Relaxed crystal structures

BaRh5P2 (Immm), relaxed in r2SCAN:
{"group": "Immm", "cell": {"a": 3.897, "b": 6.769, "c": 9.943}, "sites": [["Ba", "2a", 0, 0, 0], ["Rh", "2d", 0.5, 0, 0.5], ["Rh", "8l", 0, 0.1961, 0.34], ["P", "4j", 0.5, 0, 0.2721]]}

CsRh2P2 (I4/mmm), relaxed in r2SCAN:
{"group": "I4/mmm", "cell": {"a": 3.918, "c": 14.541}, "sites": [["Cs", "2a", 0, 0, 0], ["Rh", "4d", 0, 0.5, 0.25], ["P", "4e", 0, 0, 0.3363]]}

ErRhP (I41md), relaxed in r2SCAN:
{"group": "I4_1md", "cell": {"a": 3.893, "c": 14.255}, "sites": [["Er", "4a", 0, 0, 0], ["Rh", "4a", 0, 0, 0.4141], ["P", "4a", 0, 0, 0.5773]]}

ErRhP (Pnma), relaxed in r2SCAN:
{"group": "Pnma", "cell": {"a": 6.665, "b": 3.986, "c": 7.514}, "sites": [["Er", "4c", 0.0225, 0.25, 0.6851], ["Rh", "4c", 0.1513, 0.25, 0.0598], ["P", "4c", 0.2746, 0.25, 0.3845]]}

Er3Rh7P4 (C2/m), relaxed in r2SCAN:
{"group": "C2/m", "cell": {"a": 14.806, "b": 3.905, "c": 9.062, "beta": 124.43}, "sites": [["Er", "2a", 0, 0, 0], ["Er", "4i", 0.3308, 0, 0.3346], ["Rh", "2c", 0, 0, 0.5], ["Rh", "4i", 0.1686, 0, 0.4197], ["Rh", "4i", 0.3009, 0, 0.9513], ["Rh", "4i", 0.4937, 0, 0.7314], ["P", "4i", 0.1093, 0, 0.8264], ["P", "4i", 0.3327, 0, 0.7259]]}

LaRh5P2 (Immm), relaxed in r2SCAN:
{"group": "Immm", "cell": {"a": 3.934, "b": 6.731, "c": 9.495}, "sites": [["La", "2a", 0, 0, 0], ["Rh", "2d", 0.5, 0, 0.5], ["Rh", "8l", 0, 0.1999, 0.3482], ["P", "4j", 0.5, 0, 0.2618]]}
